Relaxed point defects in TiAs2K2 (Ibam)

Each is one defect in a periodic cell, named by the atoms that it adds and removes. Nearby atoms may have rearranged, and its site needn't be the most stable one. Unless it was free, the lattice is the bulk crystal's, which may come from another functional.

Ti in place of one As atom (As19K20Ti11, charge +1, atomic moments summing to 1.9 μB), relaxed in r2SCAN+rVV10:
50
Lattice="3.5722 -6.6393 9.7201 3.5722 6.6393 9.7201 -10.7166 -6.6393 3.24" pbc="T T T"
Ti -0.045 -0.089 1.418
K -5.986 -4.644 3.172
K -2.581 -2.073 3.385
Ti 0.111 0.02 4.72
As -9.295 -7.873 6.281
K -8.186 -4.575 6.378
As -1.194 -1.319 6.364
As 1.406 1.311 6.369
As -4.833 -5.22 6.457
K -1.034 -4.664 6.547
K -4.581 -1.914 6.568
Ti 0.094 -0.004 8.015
Ti -3.643 -6.557 8.152
K -8.203 -8.607 9.638
K -6.033 -4.389 9.719
K -2.322 -1.96 9.674
As 1.338 -1.36 9.666
As -1.148 1.349 9.652
K 2.499 1.931 9.721
As -5.002 -7.804 9.792
As -2.366 -5.249 9.816
K 0.922 -4.661 9.806
As -5.455 -0.915 9.988
As 1.899 5.068 10.04
Ti 0.085 -0.006 11.313
Ti -3.655 -6.587 11.439
As 2.38 -5.288 12.803
K 2.519 -1.99 12.936
As -1.244 -1.318 12.937
K -6.07 -8.652 13.018
K -1.054 -4.665 13
K -4.472 -2.158 12.994
As 1.384 1.262 12.989
K 4.652 2.109 13.044
As -2.362 -7.958 13.068
As -4.96 -5.354 13.123
Ti 0.018 -0.001 14.599
Ti -3.615 -6.643 14.719
K 1.174 -4.717 16
K 4.334 -2.137 16.193
K -2.465 -1.926 16.183
As -2.25 -5.259 16.252
As 1.157 -1.387 16.306
As -4.809 -7.88 16.523
As 6.034 1.427 16.531
Ti -3.427 -6.496 18.011
K -0.664 -4.254 18.951
K 2.316 -1.977 19.546
Ti -4.021 -7.3 21.126
Ti -2.612 -5.623 21.374

Ti in place of one As atom (As19K20Ti11, charge +3, atomic moments summing to 1.8 μB), relaxed in r2SCAN+rVV10:
50
Lattice="3.5722 -6.6393 9.7201 3.5722 6.6393 9.7201 -10.7166 -6.6393 3.24" pbc="T T T"
Ti 0.263 -0.367 1.497
K -5.902 -4.717 3.181
K -2.524 -2.051 3.208
Ti 0.084 0.111 4.653
As -1.269 -1.151 6.248
As 1.295 1.44 6.264
As -4.865 -5.385 6.407
K -4.611 -2.085 6.423
As -9.154 -7.961 6.513
K -8.079 -4.526 6.456
K -0.984 -4.586 6.578
Ti 0.054 0.121 7.952
Ti -3.585 -6.626 8.105
K -2.521 -1.783 9.436
As 1.506 -1.115 9.513
Ti 2.403 -5.522 9.641
As -5.68 -1.46 9.622
As -1.221 1.37 9.636
K 2.593 1.995 9.65
K -8.148 -8.597 9.672
As -4.838 -8.016 9.727
K -6.081 -4.729 9.705
As 2.214 5.144 9.722
As -2.453 -5.232 9.8
K 0.075 -3.603 10.569
Ti 0.146 0.058 11.244
Ti -3.622 -6.694 11.402
As 2.536 -5.238 12.311
K -4.202 -2.38 12.799
As -1.031 -1.449 12.823
As 1.369 1.349 12.934
K -6.033 -8.778 12.982
K 2.596 -1.926 13.015
K 4.645 2.053 12.971
As -2.338 -8.048 13.055
As -4.959 -5.473 13.077
K -0.952 -4.944 13.262
Ti 0.098 -0.021 14.545
Ti -3.607 -6.697 14.685
K -2.346 -2.043 16.174
As 1.393 -1.244 16.232
As -2.253 -5.349 16.305
K 1.111 -4.501 16.266
K 4.609 -1.98 16.274
As -4.898 -7.879 16.432
As 6.104 1.352 16.731
Ti -3.499 -6.607 17.954
K -0.991 -4.632 19.439
K 2.436 -1.953 19.486
Ti -3.352 -7.055 21.103

Ti in place of one As atom (As19K20Ti11, charge -1, atomic moments summing to 1.9 μB), loosely relaxed in r2SCAN+rVV10:
50
Lattice="3.5722 -6.6393 9.7201 3.5722 6.6393 9.7201 -10.7166 -6.6393 3.24" pbc="T T T"
Ti -0.108 -0.143 1.421
K -5.851 -4.56 3.217
K -2.515 -2.016 3.226
Ti 0.052 0.008 4.714
As -9.28 -7.893 6.36
As -1.269 -1.337 6.368
As 1.33 1.306 6.433
As -4.839 -5.259 6.466
K -1.038 -4.653 6.494
K -4.614 -1.939 6.548
K -8.186 -4.594 6.555
Ti 0.012 -0.03 8.011
Ti -3.597 -6.602 8.117
K -8.213 -8.624 9.646
As -4.894 -7.933 9.748
K 0.971 -4.703 9.724
K -2.453 -1.981 9.681
As 1.267 -1.38 9.675
As -1.284 1.294 9.667
K 2.475 1.942 9.704
As 1.974 5.1 9.735
As -2.337 -5.272 9.758
K -6.057 -4.548 9.756
As -5.709 -1.257 9.797
Ti 0.014 -0.023 11.295
Ti -3.597 -6.627 11.396
Ti -5.945 -12.03 12.885
As 2.341 -5.255 12.856
K -4.569 -2.15 12.942
As -1.291 -1.324 12.95
As 1.326 1.296 12.94
K -6.147 -8.462 13.011
As -2.277 -7.938 13.01
As -4.916 -5.345 13.027
K -1.018 -4.656 12.974
K 2.509 -1.987 12.964
K 4.68 2.088 13.038
Ti 0.011 0 14.573
Ti -3.573 -6.627 14.671
K 1.144 -4.661 16.103
As -2.239 -5.298 16.233
K -2.451 -1.992 16.189
K 4.591 -2.02 16.232
As 1.259 -1.338 16.226
As -4.879 -7.916 16.304
As 5.915 1.386 16.319
Ti -3.525 -6.61 17.953
K -1.026 -4.608 19.312
K 2.344 -2.047 19.451
Ti -3.697 -6.83 21.235

Ti in place of one As atom (As19K20Ti11, charge +2, atomic moments summing to 2.6 μB), relaxed in r2SCAN+rVV10:
50
Lattice="3.5722 -6.6393 9.7201 3.5722 6.6393 9.7201 -10.7166 -6.6393 3.24" pbc="T T T"
Ti 0.331 -0.362 1.439
K -5.926 -4.727 3.181
K -2.503 -2.027 3.174
Ti 0.073 0.1 4.593
As -1.261 -1.164 6.24
As 1.263 1.456 6.235
As -4.86 -5.381 6.407
K -8.097 -4.533 6.435
K -4.608 -2.071 6.429
As -9.122 -7.969 6.521
K -0.96 -4.599 6.582
Ti 0.048 0.135 7.924
Ti -3.585 -6.624 8.108
K -2.507 -1.782 9.44
As 1.505 -1.074 9.509
Ti 2.383 -5.565 9.645
As -5.648 -1.465 9.619
As -1.234 1.372 9.628
K -8.164 -8.598 9.672
As -4.84 -8.015 9.725
K -6.095 -4.722 9.704
K 2.591 2.026 9.65
As 2.161 5.157 9.726
As -2.46 -5.234 9.809
K 0.098 -3.599 10.531
Ti 0.142 0.076 11.234
Ti -3.633 -6.699 11.414
Ti -6.859 -0.414 11.447
As 2.523 -5.227 12.29
K -4.205 -2.387 12.808
As -1.025 -1.451 12.816
As 1.367 1.355 12.94
K -6.056 -8.826 12.979
K 2.602 -1.94 13.016
K 4.66 2.056 12.999
As -2.346 -8.053 13.062
As -4.971 -5.484 13.083
K -0.94 -4.959 13.251
Ti 0.099 -0.022 14.541
Ti -3.617 -6.701 14.709
K 1.112 -4.517 16.234
K -2.345 -2.044 16.179
As 1.389 -1.248 16.232
As -2.277 -5.346 16.319
K 4.634 -1.952 16.308
As -4.895 -7.884 16.452
As 6.103 1.369 16.758
Ti -3.505 -6.613 18.014
K -1.009 -4.641 19.452
K 2.427 -1.952 19.487

Ti in place of one K atom (As20K19Ti11, charge +3), relaxed in r2SCAN+rVV10:
50
Lattice="3.5722 -6.6393 9.7201 3.5722 6.6393 9.7201 -10.7166 -6.6393 3.24" pbc="T T T"
Ti -0.072 0.082 1.563
K -6.086 -4.63 3.174
K -2.428 -2.023 3.273
Ti 0.085 -0.072 4.847
As -9.408 -7.927 6.338
K -8.314 -4.534 6.34
As 1.388 1.357 6.386
As -5.063 -5.489 6.539
K -4.52 -2.133 6.498
K -1.173 -4.776 6.59
As -0.985 -1.43 6.663
Ti 0.381 0.01 8.109
Ti -3.864 -6.765 8.239
K -8.205 -8.821 9.608
As -2.427 -5.296 9.625
As -6.049 -1.36 9.598
K -6.13 -4.612 9.729
K 1.221 -4.244 9.675
K -2.57 -1.875 9.7
As -1.011 1.235 9.743
K 2.48 2.421 9.707
As 2.202 -0.941 9.789
As -5.134 -7.936 10.297
Ti -3.499 -6.549 11.39
Ti 0.329 0.02 11.392
As -5.977 -11.868 12.83
K -4.631 -1.855 12.845
As -1.165 -1.343 12.803
K 4.538 2.073 12.934
As -2.141 -7.839 12.962
Ti -5.997 -7.536 13.025
As -4.981 -5.254 12.985
K -0.948 -4.594 12.951
As 2.238 -5.398 13.055
K 2.468 -2.154 13.128
As 1.291 1.316 13.188
Ti -3.46 -6.572 14.553
Ti -0.087 -0.118 14.66
As -5.186 -7.891 15.608
K -2.615 -2.156 16.018
As 5.657 1.202 16.025
As -2.281 -5.41 16.299
K 1.128 -4.873 16.31
K 4.402 -2.04 16.313
As 0.993 -1.52 16.397
Ti -3.804 -6.769 17.689
K -1.181 -4.603 19.429
As 5.591 -1.079 19.417
K 2.421 -2.033 19.496
Ti -3.727 -6.612 20.99

Ti in place of one K atom (As20K19Ti11, charge +2, atomic moments summing to 1.1 μB), loosely relaxed in r2SCAN+rVV10:
50
Lattice="3.5722 -6.6393 9.7201 3.5722 6.6393 9.7201 -10.7166 -6.6393 3.24" pbc="T T T"
Ti -0.077 0.096 1.588
K -6.111 -4.834 3.138
K -2.612 -1.981 3.257
Ti 0.083 -0.075 4.858
As -9.351 -7.865 6.342
K -8.275 -4.489 6.349
As -4.981 -5.389 6.44
As 1.372 1.362 6.395
K -4.559 -2.081 6.486
K -1.096 -4.734 6.567
As -0.998 -1.431 6.646
Ti -3.668 -6.639 8.091
Ti 0.387 -0.022 8.125
K -8.11 -8.724 9.713
As -4.946 -8.001 9.732
K -6.126 -4.648 9.653
K 1.173 -4.246 9.713
K -2.547 -1.918 9.703
As -6.005 -1.331 9.657
As -1.047 1.206 9.717
K 2.447 2.387 9.697
As -2.372 -5.315 9.765
As 2.152 -0.972 9.821
Ti -3.709 -6.667 11.299
Ti 0.322 0.005 11.363
As -1.117 -1.4 12.813
As -6.001 -11.777 12.888
As -5.1 -5.321 12.943
K -1.081 -4.719 12.937
K -4.63 -1.925 12.888
As -2.687 -8.146 12.985
K 4.534 2.161 12.985
As 2.172 -5.448 13.07
K 2.385 -2.212 13.113
As 1.307 1.379 13.099
Ti -5.908 -7.681 13.445
Ti -3.625 -6.556 14.583
Ti -0.021 -0.058 14.586
As -5.26 -7.809 15.948
K -2.489 -2.107 16.137
As 5.753 1.314 16.07
As -2.221 -5.424 16.225
K 4.525 -1.983 16.225
K 1.173 -4.785 16.317
As 1.199 -1.401 16.263
Ti -3.712 -6.683 17.737
K -1.119 -4.647 19.444
As 5.608 -1.074 19.418
K 2.359 -2.05 19.46
Ti -3.693 -6.558 21.028
